Relaxed structures from a DFT study of the fcc Rh(111) / 12.4 H atoms per nm² / fcc Rh(111) junction

They can include metastable forms and reference structures, such as a clean host or a free molecule. Learned potentials proposed many of the starting structures, and made any amorphous part.

The stack (H7Rh90), relaxed in r2SCAN under constraints:
97
Lattice="8.0626 0 0 -4.0313 6.9825 0 0 0 33" pbc="T T F"
Rh 0 1.552 6.5
Rh 2.688 1.552 6.5
Rh 5.375 1.552 6.5
Rh -1.344 3.879 6.5
Rh 1.344 3.879 6.5
Rh 4.031 3.879 6.5
Rh -2.688 6.207 6.5
Rh 0 6.207 6.5
Rh 2.688 6.207 6.5
Rh 1.344 0.776 8.694
Rh 4.031 0.776 8.694
Rh 6.719 0.776 8.694
Rh 0 3.103 8.694
Rh 2.688 3.103 8.694
Rh 5.375 3.103 8.694
Rh -1.344 5.431 8.694
Rh 1.344 5.431 8.694
Rh 4.031 5.431 8.694
Rh 2.689 0 10.865
Rh 8.062 0 10.864
Rh -1.344 2.327 10.865
Rh 1.344 2.327 10.865
Rh 4.032 2.325 10.865
Rh -2.686 4.654 10.863
Rh 0 4.655 10.866
Rh 2.687 4.655 10.864
Rh 1.343 6.982 10.867
Rh 0 1.551 13.062
Rh 2.692 1.551 13.07
Rh 5.373 1.551 13.076
Rh -1.347 3.88 13.068
Rh 1.346 3.881 13.064
Rh 4.032 3.878 13.06
Rh -2.687 6.205 13.056
Rh 0.001 6.209 13.074
Rh 2.687 6.207 13.072
Rh 1.367 0.775 15.239
Rh -0.027 3.116 15.247
Rh 4.017 5.439 15.243
Rh 4.04 0.774 15.299
Rh 6.687 0.765 15.275
Rh 2.7 3.08 15.254
Rh 5.392 3.088 15.267
Rh -1.325 5.423 15.253
Rh 1.34 5.468 15.277
H 0.018 1.554 16.421
H 1.364 3.884 16.403
H 4.005 3.871 16.424
H -2.688 6.201 16.441
Rh 2.735 0.02 17.533
Rh 6.665 2.313 17.548
Rh 0.006 4.681 17.539
Rh 5.376 0.009 17.559
Rh 1.373 2.331 17.567
Rh 4.045 2.297 17.581
Rh 5.367 4.623 17.559
Rh 2.684 4.681 17.605
Rh 3.977 6.964 17.567
H 1.347 0.758 18.692
H -0.006 3.109 18.677
H -1.346 5.447 18.709
Rh 5.367 1.545 19.802
Rh 2.721 1.568 19.84
Rh -1.362 3.863 19.845
Rh 4.02 3.87 19.815
Rh 0.036 6.224 19.835
Rh 2.675 6.201 19.808
Rh -0.022 1.54 19.858
Rh 1.375 3.896 19.852
Rh -2.71 6.193 19.855
Rh 1.346 0.774 22.046
Rh 4.032 0.773 22.036
Rh 6.716 0.772 22.033
Rh 0 3.102 22.046
Rh 2.688 3.099 22.039
Rh 5.374 3.099 22.032
Rh -1.342 5.429 22.044
Rh 1.343 5.43 22.038
Rh 4.029 5.426 22.035
Rh 1.343 2.324 24.205
Rh 4.031 2.324 24.205
Rh 6.718 2.324 24.205
Rh 0 4.651 24.205
Rh 2.687 4.651 24.205
Rh 5.375 4.651 24.205
Rh -1.344 6.979 24.205
Rh 1.343 6.979 24.205
Rh 4.031 6.979 24.205
Rh 0 1.548 26.4
Rh 2.687 1.548 26.4
Rh 5.375 1.548 26.4
Rh -1.344 3.876 26.4
Rh 1.343 3.876 26.4
Rh 4.031 3.876 26.4
Rh -2.688 6.203 26.4
Rh 0 6.203 26.4
Rh 2.687 6.203 26.4

The stack (H7Rh90), relaxed in r2SCAN under constraints:
97
Lattice="8.0626 0 0 -4.0313 6.9825 0 0 0 33" pbc="T T F"
Rh 0 1.552 6.5
Rh 2.688 1.552 6.5
Rh 5.375 1.552 6.5
Rh -1.344 3.879 6.5
Rh 1.344 3.879 6.5
Rh 4.031 3.879 6.5
Rh -2.688 6.207 6.5
Rh 0 6.207 6.5
Rh 2.688 6.207 6.5
Rh 1.344 0.776 8.694
Rh 4.031 0.776 8.694
Rh 6.719 0.776 8.694
Rh 0 3.103 8.694
Rh 2.688 3.103 8.694
Rh 5.375 3.103 8.694
Rh -1.344 5.431 8.694
Rh 1.344 5.431 8.694
Rh 4.031 5.431 8.694
Rh 0 0 10.864
Rh 2.688 0.001 10.865
Rh 5.375 0.001 10.87
Rh -1.345 2.329 10.865
Rh 1.344 2.328 10.864
Rh 4.032 2.329 10.866
Rh -2.687 4.655 10.866
Rh 0 4.656 10.87
Rh 2.688 4.655 10.865
Rh 0.001 1.552 13.05
Rh 2.688 1.554 13.056
Rh 5.374 1.556 13.062
Rh -1.347 3.88 13.062
Rh 1.346 3.878 13.057
Rh 4.033 3.879 13.062
Rh -2.689 6.207 13.056
Rh -0.002 6.209 13.062
Rh 2.69 6.207 13.056
Rh 1.352 0.77 15.27
Rh 4.034 0.801 15.279
Rh 6.71 0.778 15.265
Rh -0.007 3.108 15.265
Rh 2.72 3.093 15.284
Rh 5.351 3.117 15.303
Rh -1.366 5.415 15.278
Rh 1.342 5.43 15.26
Rh 4.055 5.407 15.284
H 1.349 2.328 16.443
H -4.028 6.979 16.444
H 2.687 0.001 16.456
H 5.375 0.004 16.459
H -1.344 2.329 16.457
H -0.003 4.654 16.459
H 2.693 4.652 16.457
Rh 4.055 3.87 17.64
Rh 0.004 1.553 17.683
Rh 2.706 1.569 17.663
Rh 5.355 1.575 17.655
Rh -1.371 3.89 17.655
Rh 1.351 3.876 17.675
Rh -2.69 6.188 17.663
Rh -0.006 6.214 17.668
Rh 2.697 6.207 17.675
Rh 0.002 0.005 19.868
Rh 2.686 0.006 19.861
Rh 5.376 0.006 19.86
Rh -1.343 2.332 19.862
Rh 1.345 2.331 19.868
Rh 4.031 2.334 19.85
Rh -2.689 4.66 19.85
Rh 0 4.659 19.86
Rh 2.69 4.659 19.862
Rh 1.345 0.779 22.062
Rh 4.032 0.78 22.059
Rh 6.718 0.779 22.061
Rh 0 3.107 22.061
Rh 2.689 3.106 22.061
Rh 5.375 3.107 22.058
Rh -1.344 5.433 22.059
Rh 1.344 5.434 22.06
Rh 4.032 5.433 22.06
Rh 0.001 1.557 24.23
Rh 2.688 1.557 24.23
Rh 5.376 1.557 24.23
Rh -1.343 3.884 24.23
Rh 1.344 3.884 24.23
Rh 4.032 3.884 24.23
Rh -2.687 6.212 24.23
Rh 0.001 6.212 24.23
Rh 2.688 6.212 24.23
Rh 0.001 0.005 26.424
Rh 2.688 0.005 26.424
Rh 5.376 0.005 26.424
Rh -1.343 2.332 26.424
Rh 1.344 2.332 26.424
Rh 4.032 2.332 26.424
Rh -2.687 4.66 26.424
Rh 0.001 4.66 26.424
Rh 2.688 4.66 26.424

The stack (H7Rh90), relaxed in r2SCAN under constraints:
97
Lattice="8.0626 0 0 -4.0313 6.9825 0 0 0 33" pbc="T T F"
Rh 0 1.552 6.5
Rh 2.688 1.552 6.5
Rh 5.375 1.552 6.5
Rh -1.344 3.879 6.5
Rh 1.344 3.879 6.5
Rh 4.031 3.879 6.5
Rh -2.688 6.207 6.5
Rh 0 6.207 6.5
Rh 2.688 6.207 6.5
Rh 1.344 0.776 8.694
Rh 4.031 0.776 8.694
Rh 6.719 0.776 8.694
Rh 0 3.103 8.694
Rh 2.688 3.103 8.694
Rh 5.375 3.103 8.694
Rh -1.344 5.431 8.694
Rh 1.344 5.431 8.694
Rh 4.031 5.431 8.694
Rh 0 0.001 10.865
Rh 2.688 0.001 10.865
Rh 5.375 0.001 10.865
Rh -1.344 2.328 10.87
Rh 1.343 2.328 10.865
Rh 4.032 2.328 10.865
Rh -2.687 4.656 10.865
Rh 0 4.656 10.865
Rh 2.688 4.656 10.869
Rh 0.001 1.553 13.062
Rh 2.688 1.55 13.056
Rh 5.374 1.553 13.062
Rh -1.344 3.881 13.062
Rh 1.343 3.88 13.056
Rh 4.032 3.88 13.056
Rh -2.685 6.209 13.056
Rh -0.002 6.209 13.056
Rh 2.688 6.208 13.057
Rh 1.36 0.766 15.283
Rh 4.015 0.765 15.283
Rh 6.719 0.804 15.279
Rh -0.025 3.088 15.279
Rh 2.688 3.095 15.266
Rh 5.4 3.088 15.279
Rh -1.344 5.449 15.283
Rh 1.338 5.433 15.266
Rh 4.037 5.433 15.266
H 2.688 4.656 16.447
H 0.004 0.007 16.456
H 5.371 0.006 16.456
H 1.343 2.321 16.457
H 4.033 2.321 16.457
H -2.681 4.656 16.457
H -0.006 4.656 16.456
Rh 2.687 1.531 17.664
Rh -0.014 1.564 17.656
Rh 5.389 1.564 17.656
Rh -1.344 3.868 17.656
Rh 1.339 3.881 17.676
Rh 4.035 3.881 17.676
Rh -2.666 6.224 17.664
Rh -0.023 6.224 17.664
Rh 2.687 6.216 17.676
Rh -1.344 2.334 19.849
Rh 0.001 0.006 19.863
Rh 2.687 0.006 19.857
Rh 5.373 0.006 19.863
Rh 1.344 2.332 19.863
Rh 4.03 2.332 19.863
Rh -2.687 4.662 19.863
Rh -0.001 4.662 19.863
Rh 2.687 4.661 19.867
Rh 1.344 0.78 22.061
Rh 4.031 0.78 22.061
Rh 6.719 0.781 22.06
Rh -0.001 3.107 22.06
Rh 2.687 3.107 22.062
Rh 5.376 3.107 22.06
Rh -1.344 5.435 22.061
Rh 1.343 5.435 22.062
Rh 4.031 5.435 22.062
Rh 0 1.557 24.231
Rh 2.687 1.557 24.231
Rh 5.375 1.557 24.231
Rh -1.344 3.885 24.231
Rh 1.344 3.885 24.231
Rh 4.031 3.885 24.231
Rh -2.688 6.212 24.231
Rh 0 6.212 24.231
Rh 2.687 6.212 24.231
Rh 0 0.006 26.425
Rh 2.687 0.006 26.425
Rh 5.375 0.006 26.425
Rh -1.344 2.333 26.425
Rh 1.344 2.333 26.425
Rh 4.031 2.333 26.425
Rh -2.688 4.661 26.425
Rh 0 4.661 26.425
Rh 2.687 4.661 26.425

One of the parted halves (H4Rh45), relaxed in r2SCAN with the first 18 atoms held:
49
Lattice="8.0626 0 0 -4.0313 6.9825 0 0 0 33" pbc="T T F"
Rh 0 1.552 6.5
Rh 2.688 1.552 6.5
Rh 5.375 1.552 6.5
Rh -1.344 3.879 6.5
Rh 1.344 3.879 6.5
Rh 4.031 3.879 6.5
Rh -2.688 6.207 6.5
Rh 0 6.207 6.5
Rh 2.688 6.207 6.5
Rh 1.344 0.776 8.694
Rh 4.031 0.776 8.694
Rh 6.719 0.776 8.694
Rh 0 3.103 8.694
Rh 2.688 3.103 8.694
Rh 5.375 3.103 8.694
Rh -1.344 5.431 8.694
Rh 1.344 5.431 8.694
Rh 4.031 5.431 8.694
Rh 5.376 0 10.88
Rh 8.062 -0.001 10.88
Rh -1.344 2.327 10.879
Rh 1.343 2.327 10.865
Rh 4.032 2.327 10.865
Rh -2.688 4.654 10.879
Rh 0 4.654 10.879
Rh 2.687 4.654 10.864
Rh -1.344 6.981 10.864
Rh 2.688 1.552 13.047
Rh -0.002 1.551 13.072
Rh 5.377 1.551 13.072
Rh -1.344 3.878 13.067
Rh 1.347 3.881 13.062
Rh 4.028 3.881 13.062
Rh -2.69 6.21 13.065
Rh 0.003 6.21 13.065
Rh 2.688 6.211 13.078
Rh 1.38 0.787 15.23
Rh 3.996 0.787 15.23
Rh 0.015 3.133 15.237
Rh 2.687 3.075 15.223
Rh 5.36 3.133 15.237
Rh -1.344 5.432 15.217
Rh 6.719 0.794 15.301
Rh 1.306 5.414 15.264
Rh 4.07 5.414 15.263
H 0.03 0.004 16.214
H 5.345 0.004 16.214
H -1.344 2.355 16.223
H 2.688 4.626 16.198

One of the parted halves (H3Rh45), relaxed in r2SCAN with the first 18 atoms held:
48
Lattice="8.0626 0 0 -4.0313 6.9825 0 0 0 33" pbc="T T F"
Rh 1.333 2.326 24.205
Rh 4.021 2.326 24.205
Rh 6.708 2.326 24.205
Rh -0.011 4.654 24.205
Rh 2.677 4.654 24.205
Rh 5.364 4.654 24.205
Rh -1.354 6.981 24.205
Rh 1.333 6.981 24.205
Rh 4.021 6.981 24.205
Rh -0.011 1.55 26.399
Rh 2.677 1.55 26.399
Rh 5.364 1.55 26.399
Rh -1.354 3.878 26.399
Rh 1.333 3.878 26.399
Rh 4.021 3.878 26.399
Rh -2.698 6.205 26.399
Rh -0.011 6.205 26.399
Rh 2.677 6.205 26.399
H 1.319 0.781 16.693
H 4.039 0.763 16.686
H 4.004 5.413 16.702
Rh 8.025 0.006 17.637
Rh -1.344 6.954 17.628
Rh 4.035 2.343 17.656
Rh 6.708 2.333 17.683
Rh 1.322 2.356 17.663
Rh -0.015 4.639 17.687
Rh 2.65 4.628 17.667
Rh 5.391 4.62 17.658
Rh 1.353 6.967 17.664
Rh -0.008 1.546 19.831
Rh 2.677 1.548 19.824
Rh 5.363 1.547 19.829
Rh -1.354 3.876 19.838
Rh 1.332 3.877 19.842
Rh 4.02 3.878 19.831
Rh -2.698 6.205 19.826
Rh -0.011 6.206 19.831
Rh 2.68 6.201 19.836
Rh 1.333 0.775 22.019
Rh 4.021 0.775 22.021
Rh 6.709 0.775 22.018
Rh -0.011 3.102 22.036
Rh 2.677 3.103 22.02
Rh 5.364 3.103 22.02
Rh -1.355 5.43 22.019
Rh 1.333 5.43 22.033
Rh 4.021 5.43 22.034

One of the parted halves (H3Rh45), relaxed in r2SCAN with the first 18 atoms held:
48
Lattice="8.0626 0 0 -4.0313 6.9825 0 0 0 33" pbc="T T F"
Rh 0 1.552 6.5
Rh 2.688 1.552 6.5
Rh 5.375 1.552 6.5
Rh -1.344 3.879 6.5
Rh 1.344 3.879 6.5
Rh 4.031 3.879 6.5
Rh -2.688 6.207 6.5
Rh 0 6.207 6.5
Rh 2.688 6.207 6.5
Rh 1.344 0.776 8.694
Rh 4.031 0.776 8.694
Rh 6.719 0.776 8.694
Rh 0 3.103 8.694
Rh 2.688 3.103 8.694
Rh 5.375 3.103 8.694
Rh -1.344 5.431 8.694
Rh 1.344 5.431 8.694
Rh 4.031 5.431 8.694
Rh 0 0 10.88
Rh 2.688 -0.001 10.88
Rh 5.375 0 10.865
Rh -1.344 2.327 10.881
Rh 1.343 2.327 10.863
Rh 4.032 2.327 10.865
Rh -2.688 4.655 10.878
Rh 0 4.654 10.879
Rh 2.688 4.654 10.88
Rh -0.001 1.55 13.068
Rh 5.375 1.55 13.064
Rh 2.688 1.555 13.056
Rh -1.346 3.882 13.07
Rh 1.344 3.881 13.062
Rh 4.034 3.883 13.07
Rh -2.688 6.209 13.074
Rh 0.002 6.21 13.066
Rh 2.689 6.21 13.074
Rh 1.37 0.81 15.238
Rh 4 0.794 15.231
Rh 0.01 3.116 15.218
Rh 2.678 3.108 15.212
Rh 5.377 3.088 15.236
Rh -1.315 5.436 15.243
Rh 1.333 5.401 15.238
Rh 6.717 0.812 15.264
Rh 4.017 5.418 15.269
H 0.004 0.022 16.206
H 5.357 0.014 16.196
H 5.377 4.642 16.213

One of the parted halves (H4Rh45), relaxed in r2SCAN with the first 18 atoms held:
49
Lattice="8.0626 0 0 -4.0313 6.9825 0 0 0 33" pbc="T T F"
Rh 1.333 2.326 24.205
Rh 4.021 2.326 24.205
Rh 6.708 2.326 24.205
Rh -0.011 4.654 24.205
Rh 2.677 4.654 24.205
Rh 5.364 4.654 24.205
Rh -1.354 6.981 24.205
Rh 1.333 6.981 24.205
Rh 4.021 6.981 24.205
Rh -0.011 1.55 26.399
Rh 2.677 1.55 26.399
Rh 5.364 1.55 26.399
Rh -1.354 3.878 26.399
Rh 1.333 3.878 26.399
Rh 4.021 3.878 26.399
Rh -2.698 6.205 26.399
Rh -0.011 6.205 26.399
Rh 2.677 6.205 26.399
H 4.021 0.804 16.702
H -0.011 3.075 16.676
H -1.384 5.426 16.685
H 1.363 5.426 16.685
Rh 2.639 0.016 17.636
Rh 5.403 0.016 17.635
Rh -0.011 4.636 17.598
Rh 1.348 2.297 17.661
Rh 6.693 2.297 17.662
Rh 4.021 2.355 17.676
Rh 2.713 4.643 17.669
Rh 5.329 4.643 17.669
Rh 4.021 6.98 17.682
Rh 2.681 1.549 19.837
Rh 5.361 1.549 19.837
Rh -0.011 1.552 19.832
Rh -1.352 3.878 19.827
Rh 1.331 3.878 19.827
Rh -2.695 6.203 19.834
Rh -0.01 6.202 19.822
Rh 2.674 6.202 19.834
Rh 4.021 3.877 19.853
Rh 1.333 0.776 22.02
Rh 4.021 0.775 22.035
Rh 6.708 0.776 22.019
Rh -0.011 3.103 22.02
Rh 2.677 3.102 22.034
Rh 5.365 3.102 22.034
Rh -1.354 5.43 22.019
Rh 1.332 5.43 22.019
Rh 4.021 5.431 22.035

One of the parted halves (H5Rh45), relaxed in r2SCAN with the first 18 atoms held:
50
Lattice="8.0626 0 0 -4.0313 6.9825 0 0 0 33" pbc="T T F"
Rh 0 1.552 6.5
Rh 2.688 1.552 6.5
Rh 5.375 1.552 6.5
Rh -1.344 3.879 6.5
Rh 1.344 3.879 6.5
Rh 4.031 3.879 6.5
Rh -2.688 6.207 6.5
Rh 0 6.207 6.5
Rh 2.688 6.207 6.5
Rh 1.344 0.776 8.694
Rh 4.031 0.776 8.694
Rh 6.719 0.776 8.694
Rh 0 3.103 8.694
Rh 2.688 3.103 8.694
Rh 5.375 3.103 8.694
Rh -1.344 5.431 8.694
Rh 1.344 5.431 8.694
Rh 4.031 5.431 8.694
Rh -1.344 2.326 10.88
Rh 1.344 2.326 10.866
Rh 4.032 2.327 10.863
Rh -0.001 4.654 10.863
Rh 2.688 4.654 10.866
Rh 5.375 4.653 10.879
Rh -4.031 6.981 10.864
Rh -1.343 6.981 10.879
Rh 1.344 6.981 10.88
Rh -0.002 1.552 13.066
Rh 2.69 1.556 13.059
Rh 5.377 1.552 13.075
Rh -1.343 3.878 13.069
Rh 1.34 3.882 13.054
Rh 4.03 3.877 13.059
Rh -2.69 6.209 13.063
Rh 0.002 6.208 13.069
Rh 2.687 6.21 13.067
Rh 1.376 0.779 15.232
Rh 2.666 3.119 15.224
Rh -1.372 5.45 15.241
Rh 4.048 5.408 15.231
Rh 3.993 0.771 15.263
Rh 6.732 0.773 15.29
Rh 0.024 3.102 15.252
Rh 5.364 3.144 15.265
Rh 1.361 5.417 15.252
H -1.331 2.341 16.216
H 4.001 2.349 16.212
H 0.016 4.652 16.21
H -4.012 6.976 16.216
H 1.342 6.972 16.215

One of the parted halves (H2Rh45), relaxed in r2SCAN with the first 18 atoms held:
47
Lattice="8.0626 0 0 -4.0313 6.9825 0 0 0 33" pbc="T T F"
Rh 1.333 2.326 24.205
Rh 4.021 2.326 24.205
Rh 6.708 2.326 24.205
Rh -0.011 4.654 24.205
Rh 2.677 4.654 24.205
Rh 5.364 4.654 24.205
Rh -1.354 6.981 24.205
Rh 1.333 6.981 24.205
Rh 4.021 6.981 24.205
Rh -0.011 1.55 26.399
Rh 2.677 1.55 26.399
Rh 5.364 1.55 26.399
Rh -1.354 3.878 26.399
Rh 1.333 3.878 26.399
Rh 4.021 3.878 26.399
Rh -2.698 6.205 26.399
Rh -0.011 6.205 26.399
Rh 2.677 6.205 26.399
H 1.336 0.788 16.698
H 4.006 5.415 16.697
Rh 8.027 0.007 17.628
Rh 5.355 0.001 17.683
Rh 4.033 2.314 17.678
Rh 6.697 2.325 17.682
Rh 1.334 2.351 17.663
Rh 2.65 4.631 17.662
Rh 5.389 4.619 17.654
Rh -0.015 4.651 17.689
Rh -1.317 6.969 17.654
Rh -0.008 1.546 19.828
Rh 2.675 1.548 19.827
Rh 5.365 1.548 19.834
Rh -1.354 3.876 19.836
Rh 1.332 3.877 19.84
Rh 4.02 3.878 19.827
Rh -2.699 6.204 19.823
Rh -0.01 6.203 19.836
Rh 2.68 6.202 19.828
Rh 1.333 0.774 22.02
Rh 4.021 0.775 22.02
Rh 6.709 0.774 22.018
Rh -0.01 3.102 22.034
Rh 2.677 3.102 22.019
Rh 5.364 3.102 22.02
Rh -1.355 5.429 22.019
Rh 1.334 5.43 22.034
Rh 4.021 5.429 22.02

One of the parted halves (H4Rh45), relaxed in r2SCAN with the first 18 atoms held:
49
Lattice="8.0626 0 0 -4.0313 6.9825 0 0 0 33" pbc="T T F"
Rh 0 1.552 6.5
Rh 2.688 1.552 6.5
Rh 5.375 1.552 6.5
Rh -1.344 3.879 6.5
Rh 1.344 3.879 6.5
Rh 4.031 3.879 6.5
Rh -2.688 6.207 6.5
Rh 0 6.207 6.5
Rh 2.688 6.207 6.5
Rh 1.344 0.776 8.694
Rh 4.031 0.776 8.694
Rh 6.719 0.776 8.694
Rh 0 3.103 8.694
Rh 2.688 3.103 8.694
Rh 5.375 3.103 8.694
Rh -1.344 5.431 8.694
Rh 1.344 5.431 8.694
Rh 4.031 5.431 8.694
Rh 1.344 2.327 10.879
Rh 4.031 2.326 10.88
Rh 6.718 2.326 10.88
Rh -2.688 4.654 10.864
Rh 0 4.654 10.866
Rh 2.688 4.654 10.88
Rh -4.031 6.981 10.879
Rh -1.345 6.981 10.865
Rh 1.344 6.982 10.864
Rh 0.001 6.208 13.047
Rh 0.002 1.554 13.067
Rh 2.688 1.556 13.074
Rh 5.373 1.555 13.066
Rh -1.346 3.883 13.061
Rh 1.346 3.88 13.071
Rh 4.03 3.879 13.077
Rh -2.686 6.204 13.062
Rh 2.688 6.204 13.066
Rh 4.043 0.747 15.229
Rh 1.329 0.757 15.236
Rh 6.721 0.781 15.217
Rh -0.029 3.106 15.235
Rh -1.314 5.452 15.224
Rh 1.32 5.462 15.231
Rh 2.676 3.102 15.301
Rh 5.414 3.088 15.262
Rh 4.033 5.478 15.265
H 1.324 2.321 16.222
H 4.048 2.307 16.212
H -2.656 4.677 16.2
H 2.674 4.686 16.214

One of the parted halves (H3Rh45), relaxed in r2SCAN with the first 18 atoms held:
48
Lattice="8.0626 0 0 -4.0313 6.9825 0 0 0 33" pbc="T T F"
Rh 1.333 2.326 24.205
Rh 4.021 2.326 24.205
Rh 6.708 2.326 24.205
Rh -0.011 4.654 24.205
Rh 2.677 4.654 24.205
Rh 5.364 4.654 24.205
Rh -1.354 6.981 24.205
Rh 1.333 6.981 24.205
Rh 4.021 6.981 24.205
Rh -0.011 1.55 26.399
Rh 2.677 1.55 26.399
Rh 5.364 1.55 26.399
Rh -1.354 3.878 26.399
Rh 1.333 3.878 26.399
Rh 4.021 3.878 26.399
Rh -2.698 6.205 26.399
Rh -0.011 6.205 26.399
Rh 2.677 6.205 26.399
H 1.35 0.774 16.693
H -0.01 3.116 16.704
H 4.006 5.414 16.686
Rh 1.359 2.336 17.636
Rh 3.996 6.977 17.628
Rh 5.359 0.002 17.688
Rh 4.032 2.316 17.682
Rh 6.671 2.313 17.659
Rh 2.659 4.637 17.663
Rh 5.379 4.624 17.655
Rh -0.015 4.681 17.67
Rh -1.316 6.968 17.661
Rh -0.009 1.547 19.825
Rh 2.674 1.547 19.831
Rh 5.364 1.548 19.838
Rh -1.352 3.875 19.832
Rh 1.33 3.875 19.835
Rh 4.02 3.878 19.83
Rh -2.699 6.204 19.824
Rh -0.009 6.204 19.843
Rh 2.68 6.202 19.831
Rh 1.333 0.775 22.019
Rh 4.021 0.775 22.035
Rh 6.709 0.775 22.019
Rh -0.011 3.102 22.035
Rh 2.676 3.102 22.018
Rh 5.364 3.103 22.02
Rh -1.354 5.429 22.019
Rh 1.333 5.43 22.034
Rh 4.021 5.429 22.021

One of the parted halves (H3Rh45), relaxed in r2SCAN with the first 18 atoms held:
48
Lattice="8.0626 0 0 -4.0313 6.9825 0 0 0 33" pbc="T T F"
Rh 0 1.552 6.5
Rh 2.688 1.552 6.5
Rh 5.375 1.552 6.5
Rh -1.344 3.879 6.5
Rh 1.344 3.879 6.5
Rh 4.031 3.879 6.5
Rh -2.688 6.207 6.5
Rh 0 6.207 6.5
Rh 2.688 6.207 6.5
Rh 1.344 0.776 8.694
Rh 4.031 0.776 8.694
Rh 6.719 0.776 8.694
Rh 0 3.103 8.694
Rh 2.688 3.103 8.694
Rh 5.375 3.103 8.694
Rh -1.344 5.431 8.694
Rh 1.344 5.431 8.694
Rh 4.031 5.431 8.694
Rh 0.001 0 10.88
Rh 2.687 0 10.88
Rh -1.344 2.327 10.865
Rh 1.344 2.327 10.88
Rh 4.031 2.327 10.865
Rh 0 4.654 10.879
Rh 2.687 4.655 10.879
Rh 5.375 4.654 10.865
Rh 1.344 6.981 10.879
Rh 0.003 1.552 13.074
Rh 2.685 1.551 13.074
Rh 5.375 1.554 13.056
Rh -1.345 3.88 13.057
Rh 1.343 3.877 13.07
Rh 4.033 3.88 13.057
Rh -2.688 6.212 13.075
Rh -0.002 6.21 13.069
Rh 2.69 6.21 13.069
Rh 4.069 0.787 15.237
Rh 6.681 0.787 15.237
Rh -0.025 3.137 15.238
Rh 2.712 3.137 15.238
Rh 5.375 3.108 15.206
Rh -1.331 5.401 15.236
Rh 1.344 5.436 15.221
Rh 4.018 5.401 15.236
Rh 1.344 0.782 15.302
H 1.343 2.355 16.211
H -1.324 6.975 16.21
H 4.011 6.975 16.21

One of the parted halves (H4Rh45), relaxed in r2SCAN with the first 18 atoms held:
49
Lattice="8.0626 0 0 -4.0313 6.9825 0 0 0 33" pbc="T T F"
Rh 1.333 2.326 24.205
Rh 4.021 2.326 24.205
Rh 6.708 2.326 24.205
Rh -0.011 4.654 24.205
Rh 2.677 4.654 24.205
Rh 5.364 4.654 24.205
Rh -1.354 6.981 24.205
Rh 1.333 6.981 24.205
Rh 4.021 6.981 24.205
Rh -0.011 1.55 26.399
Rh 2.677 1.55 26.399
Rh 5.364 1.55 26.399
Rh -1.354 3.878 26.399
Rh 1.333 3.878 26.399
Rh 4.021 3.878 26.399
Rh -2.698 6.205 26.399
Rh -0.011 6.205 26.399
Rh 2.677 6.205 26.399
H 4.004 0.795 16.686
H 6.727 0.782 16.677
H -1.385 5.408 16.699
H 1.348 5.398 16.685
Rh 2.638 0.014 17.636
Rh 5.376 0 17.599
Rh -0.012 4.605 17.634
Rh -1.339 2.345 17.663
Rh 1.331 2.32 17.682
Rh 4.009 2.355 17.67
Rh 2.701 4.622 17.668
Rh 5.335 4.632 17.675
Rh -4.013 6.978 17.663
Rh -0.013 1.547 19.832
Rh 2.68 1.547 19.833
Rh 5.364 1.546 19.826
Rh -1.356 3.88 19.837
Rh 1.333 3.88 19.833
Rh -2.696 6.201 19.838
Rh -0.009 6.205 19.823
Rh 2.675 6.204 19.828
Rh 4.02 3.877 19.852
Rh 1.334 0.776 22.019
Rh 4.021 0.776 22.019
Rh 6.708 0.776 22.02
Rh -0.011 3.103 22.02
Rh 2.676 3.103 22.035
Rh 5.365 3.103 22.034
Rh -1.354 5.43 22.034
Rh 1.333 5.431 22.019
Rh 4.021 5.431 22.034

One of the parted halves (H5Rh45), relaxed in r2SCAN with the first 18 atoms held:
50
Lattice="8.0626 0 0 -4.0313 6.9825 0 0 0 33" pbc="T T F"
Rh 0 1.552 6.5
Rh 2.688 1.552 6.5
Rh 5.375 1.552 6.5
Rh -1.344 3.879 6.5
Rh 1.344 3.879 6.5
Rh 4.031 3.879 6.5
Rh -2.688 6.207 6.5
Rh 0 6.207 6.5
Rh 2.688 6.207 6.5
Rh 1.344 0.776 8.694
Rh 4.031 0.776 8.694
Rh 6.719 0.776 8.694
Rh 0 3.103 8.694
Rh 2.688 3.103 8.694
Rh 5.375 3.103 8.694
Rh -1.344 5.431 8.694
Rh 1.344 5.431 8.694
Rh 4.031 5.431 8.694
Rh 1.343 2.326 10.878
Rh 4.031 2.327 10.865
Rh 6.718 2.327 10.866
Rh 0 4.654 10.865
Rh 2.688 4.654 10.879
Rh 5.374 4.654 10.865
Rh -4.03 6.981 10.878
Rh -1.345 6.981 10.88
Rh 1.343 6.981 10.865
Rh 0.002 1.552 13.069
Rh 2.686 1.551 13.075
Rh 5.372 1.555 13.054
Rh -1.347 3.882 13.055
Rh 1.343 3.877 13.063
Rh 4.034 3.879 13.067
Rh -2.687 6.21 13.077
Rh -0.002 6.209 13.059
Rh 2.69 6.21 13.063
Rh 6.691 0.78 15.229
Rh -0.014 3.13 15.23
Rh 5.404 3.092 15.245
Rh 1.348 5.431 15.213
Rh 1.331 0.788 15.301
Rh 4.067 0.758 15.254
Rh 2.677 3.145 15.266
Rh -1.305 5.416 15.255
Rh 3.992 5.425 15.265
H 8.032 0.004 16.228
H 4.059 2.33 16.202
H 1.33 2.358 16.229
H -2.672 4.639 16.2
H -1.318 6.973 16.217
